Relaxed structures from a DFT study of SiH3(NiPr2) adsorbed on a free monolayer of MoS2

They can include metastable forms and reference structures, such as a clean host or a free molecule. Learned potentials proposed many of the starting structures, and made any amorphous part.

A slab (C6H17Mo16NS32Si), relaxed in r2SCAN+rVV10 with the first atom held:
73
Lattice="12.6927 0 0 -6.3464 10.9922 0 0 0 24" pbc="T T F"
S 1.587 0.916 5
S 4.761 0.918 5.002
S 7.933 0.919 5.004
S 11.105 0.918 5.002
S -0.001 3.665 4.999
S 3.174 3.665 4.999
S 6.347 3.665 5.002
S 9.519 3.665 5.002
S -1.588 6.414 4.998
S 1.587 6.415 4.996
S 4.762 6.414 4.998
S 7.933 6.413 5.001
S -3.172 9.162 5.001
S 0 9.165 5.001
S 3.173 9.164 5
S 6.346 9.162 5.001
Mo 0 1.833 6.555
Mo 3.174 1.833 6.556
Mo 6.346 1.834 6.559
Mo 9.52 1.834 6.559
Mo -1.587 4.583 6.555
Mo 1.587 4.582 6.553
Mo 4.761 4.583 6.555
Mo 7.933 4.582 6.558
Mo -3.173 7.33 6.555
Mo -0.001 7.33 6.552
Mo 3.175 7.33 6.552
Mo 6.347 7.33 6.555
Mo -4.76 10.077 6.555
Mo -1.587 10.078 6.557
Mo 1.587 10.078 6.558
Mo 4.76 10.078 6.557
S 1.586 0.916 8.109
S 4.759 0.918 8.114
S 7.933 0.917 8.114
S 11.107 0.918 8.114
S 0 3.667 8.108
S 3.174 3.667 8.109
S 6.345 3.667 8.114
S 9.521 3.667 8.114
S -1.587 6.415 8.111
S 1.586 6.418 8.101
S 4.76 6.415 8.111
S 7.933 6.415 8.112
S -3.173 9.161 8.112
S 0 9.16 8.112
S 3.174 9.16 8.112
S 6.347 9.161 8.112
H 1.588 3.795 10.612
H 0.222 5.431 10.574
H 2.953 5.449 10.562
H 0.303 1.68 10.732
H 2.833 1.667 10.706
H 0.33 7.066 11.219
H 2.845 7.082 11.215
H -0.57 3.017 11.505
H 3.741 2.972 11.492
C 0.32 6.009 11.496
C 2.859 6.023 11.487
C 0.315 2.382 11.57
C 2.839 2.358 11.553
C 1.585 3.23 11.551
H -0.56 5.814 12.111
H 3.749 5.832 12.09
C 1.593 5.633 12.253
H 0.252 1.804 12.494
H 2.897 1.756 12.464
N 1.59 4.217 12.641
H 1.591 6.204 13.19
Si 1.992 3.799 14.258
H 1.5 2.431 14.556
H 3.452 3.811 14.576
H 1.342 4.784 15.158

A slab (C6H17Mo16NS32Si), relaxed in r2SCAN+rVV10 with the first atom held:
73
Lattice="12.6927 0 0 -6.3464 10.9922 0 0 0 24" pbc="T T F"
S 1.587 0.916 5
S 4.758 0.915 4.999
S 7.932 0.914 4.997
S 11.108 0.915 4.997
S 0.002 3.664 4.999
S 3.17 3.664 5
S 6.343 3.664 4.992
S 9.521 3.664 4.992
S -1.586 6.414 4.998
S 1.586 6.412 5.001
S 4.758 6.415 4.998
S 7.933 6.416 4.996
S -3.173 9.161 5.001
S 0 9.161 5.001
S 3.172 9.16 5
S 6.347 9.16 5
Mo 9.519 1.831 6.549
Mo 7.932 4.581 6.545
Mo -0.001 1.832 6.555
Mo 3.173 1.833 6.556
Mo 6.346 1.832 6.551
Mo -1.586 4.581 6.551
Mo 1.586 4.58 6.557
Mo 4.758 4.581 6.551
Mo -3.174 7.328 6.554
Mo 0 7.329 6.556
Mo 3.172 7.329 6.556
Mo 6.346 7.328 6.554
Mo -4.76 10.076 6.556
Mo -1.587 10.076 6.556
Mo 1.586 10.077 6.556
Mo 4.759 10.076 6.554
S 1.586 0.917 8.111
S 4.761 0.917 8.11
S 7.933 0.919 8.111
S 11.105 0.915 8.108
S -0.003 3.664 8.112
S 3.175 3.665 8.112
S 6.347 3.666 8.098
S 9.517 3.664 8.094
S -1.587 6.412 8.11
S 1.586 6.413 8.112
S 4.76 6.412 8.11
S 7.933 6.409 8.109
S -3.174 9.159 8.111
S 0 9.161 8.112
S 3.173 9.161 8.111
S 6.346 9.159 8.111
H 9.535 2.222 10.589
H 7.909 3.636 10.662
H 9.604 4.959 10.655
H 5.733 2.466 10.753
H 5.838 4.992 10.8
H 11.161 2.264 11.264
H -1.459 4.765 11.294
H 7.008 1.503 11.523
C 10.1 2.281 11.523
C 6.429 2.426 11.595
C 7.345 3.648 11.602
C -2.514 4.817 11.573
C 6.54 4.945 11.638
H 7.203 5.811 11.584
H 9.873 1.388 12.109
H -2.666 5.693 12.205
C 9.749 3.547 12.307
H 5.83 2.382 12.509
H 5.964 5.015 12.563
N 8.332 3.597 12.691
H 10.315 3.513 13.246
Si 7.904 3.204 14.307
H 7.87 1.744 14.62
H 6.553 3.739 14.61
H 8.91 3.819 15.208

A slab (C6H17Mo16NS32Si), relaxed in r2SCAN+rVV10 with the first atom held:
73
Lattice="12.6927 0 0 -6.3464 10.9922 0 0 0 24" pbc="T T F"
S 1.587 0.916 5
S 4.757 0.915 4.998
S 7.933 0.915 4.995
S 11.106 0.916 4.997
S -0.001 3.663 4.999
S 3.17 3.662 4.998
S 6.345 3.664 4.996
S 9.518 3.664 4.998
S -1.587 6.412 4.999
S 1.584 6.41 4.998
S 4.759 6.411 4.996
S 7.932 6.412 4.997
S -3.174 9.16 4.999
S -0.002 9.159 4.998
S 3.172 9.158 4.995
S 6.347 9.16 4.997
Mo 6.345 1.831 6.55
Mo -0.001 1.832 6.553
Mo 3.173 1.832 6.556
Mo 9.519 1.832 6.552
Mo -1.587 4.58 6.553
Mo 1.585 4.579 6.555
Mo 4.758 4.58 6.551
Mo 7.931 4.58 6.554
Mo -3.174 7.328 6.553
Mo -0.001 7.327 6.555
Mo 3.172 7.326 6.551
Mo 6.345 7.327 6.552
Mo -4.761 10.076 6.555
Mo -1.587 10.076 6.555
Mo 1.586 10.074 6.551
Mo 4.759 10.074 6.55
S 1.585 0.916 8.111
S 4.761 0.916 8.111
S 7.931 0.914 8.103
S 11.106 0.913 8.106
S -0.002 3.663 8.111
S 3.173 3.664 8.11
S 6.341 3.663 8.104
S 9.519 3.665 8.108
S -1.588 6.411 8.11
S 1.586 6.412 8.11
S 4.759 6.411 8.108
S 7.931 6.414 8.108
S -3.174 9.159 8.11
S 0.001 9.16 8.11
S 3.172 9.157 8.105
S 6.344 9.159 8.109
H 9.696 1.886 10.385
H 7.779 2.657 10.455
H 6.809 4.908 10.826
H 8.581 4.937 10.924
H 3.291 10.451 10.891
H 8.039 0.178 11.098
H 11.698 0.814 11.291
C 9.685 1.56 11.436
H 5.544 2.797 11.429
C 7.673 4.563 11.401
C 9.058 0.168 11.489
C 7.696 3.04 11.481
H -1.091 2.502 11.825
C 11.133 1.519 11.904
H 6.403 1.412 12.123
C 6.388 2.501 12.058
N 8.904 2.56 12.171
H 7.603 5.003 12.398
H 2.68 10.797 12.52
H 11.212 1.179 12.941
H 6.211 2.9 13.059
Si 9.211 2.891 13.833
H 10.485 3.626 14.059
H 8.099 3.727 14.341
H 9.284 1.655 14.664
